Relaxed structures from a DFT study of a free-standing 0.66 nm thick (111) film of Rh (Fm-3m); 3 atomic layers, with 8 N atoms/nm² adsorbed in an ordered layer on the top face

They can include metastable forms, forms that only their symmetry keeps from distorting, and reference structures, such as a clean host or a free molecule. Many lattices were held, and may come from another functional.

A film (1 N and 6 Rh atoms), relaxed in PBEsol:
7
Lattice="4.0353 2.3298 0 -1.3451 2.3298 0 0 0 19.4" pbc="T T F"
Rh -0.122 1.563 7.608
Rh 2.57 1.564 7.629
Rh 1.224 0.787 9.699
Rh 2.568 3.117 9.771
Rh 3.921 2.344 11.936
Rh 1.255 2.358 11.98
N 1.164 0.753 13.051

A film (1 N and 6 Rh atoms), relaxed in r2SCAN:
7
Lattice="4.0353 2.3298 0 -1.3451 2.3298 0 0 0 19.4" pbc="T T F"
Rh -0.126 1.561 7.566
Rh 2.567 1.563 7.597
Rh 1.228 0.789 9.68
Rh 2.568 3.116 9.773
Rh 3.925 2.347 11.956
Rh 1.26 2.361 12.013
N 1.158 0.749 13.089

A film (1 N and 6 Rh atoms, net moment 0.7 μB), relaxed in r2SCAN:
7
Lattice="4.0353 2.3298 0 -1.3451 2.3298 0 0 0 19.4" pbc="T T F"
Rh -0.125 1.562 7.565
Rh 2.566 1.562 7.597
Rh 1.226 0.789 9.683
Rh 2.569 3.117 9.771
Rh 3.925 2.346 11.957
Rh 1.261 2.362 12.013
N 1.158 0.749 13.089

A film (1 N and 6 Rh atoms), relaxed in PBEsol:
7
Lattice="4.0353 2.3298 0 -1.3451 2.3298 0 0 0 19.4" pbc="T T F"
Rh 0.028 1.573 7.533
Rh 2.721 1.575 7.528
Rh 2.714 3.124 9.622
Rh 1.368 0.793 9.653
Rh 3.989 2.306 11.864
Rh 1.269 2.29 11.972
N 2.742 1.587 13.022

A film (1 N and 6 Rh atoms), relaxed in r2SCAN:
7
Lattice="4.0353 2.3298 0 -1.3451 2.3298 0 0 0 19.4" pbc="T T F"
Rh 0.039 1.579 7.507
Rh 2.73 1.58 7.484
Rh 2.715 3.124 9.6
Rh 1.376 0.798 9.658
Rh 3.972 2.297 11.871
Rh 1.25 2.279 12.015
N 2.749 1.591 13.057

A film (1 N and 6 Rh atoms, net moment 2 μB), relaxed in r2SCAN:
7
Lattice="4.0353 2.3298 0 -1.3451 2.3298 0 0 0 19.4" pbc="T T F"
Rh 0.044 1.582 7.506
Rh 2.73 1.58 7.474
Rh 2.719 3.126 9.611
Rh 1.382 0.801 9.653
Rh 3.971 2.296 11.882
Rh 1.248 2.277 12.009
N 2.739 1.585 13.058
